Relaxed surfaces of C9Si10 (C222)

Miller indices refer to the conventional cell with roughly a = 4.4 Å, b = 43.5 Å, c = 4.4 Å. A slab's termination, or an adsorbate's site, needn't be the most stable one. Unless it was free, the lattice is the bulk crystal's, which may come from another functional.

A (010) slab (18 C and 20 Si atoms), relaxed in r2SCAN:
38
Lattice="4.3629 0 0 0 4.3645 0 0 0 33.1863" pbc="T T F"
Si 1.221 0.961 6.807
Si 3.142 3.404 6.807
C 0 0 7.903
C 2.181 2.182 7.902
Si 3.281 1.1 8.982
Si 1.082 3.265 8.982
C 2.181 0 10.06
C 0 2.182 10.076
Si 1.093 1.089 11.155
Si 3.27 3.276 11.155
C 0 0 12.243
C 2.181 2.182 12.243
Si 3.273 1.092 13.33
Si 1.09 3.273 13.33
C 2.181 0 14.417
C 0 2.182 14.418
Si 1.091 1.091 15.506
Si 3.272 3.273 15.506
C 0 0 16.593
C 2.181 2.182 16.593
Si 3.272 1.091 17.681
Si 1.091 3.273 17.681
C 2.181 0 18.769
C 0 2.182 18.768
Si 1.09 1.092 19.856
Si 3.273 3.273 19.856
C 0 0 20.944
C 2.181 2.182 20.944
Si 3.27 1.089 22.031
Si 1.093 3.276 22.031
C 2.181 0 23.127
C 0 2.182 23.11
Si 1.082 1.1 24.204
Si 3.281 3.265 24.204
C 0 0 25.284
C 2.181 2.182 25.284
Si 3.142 0.961 26.379
Si 1.221 3.404 26.379
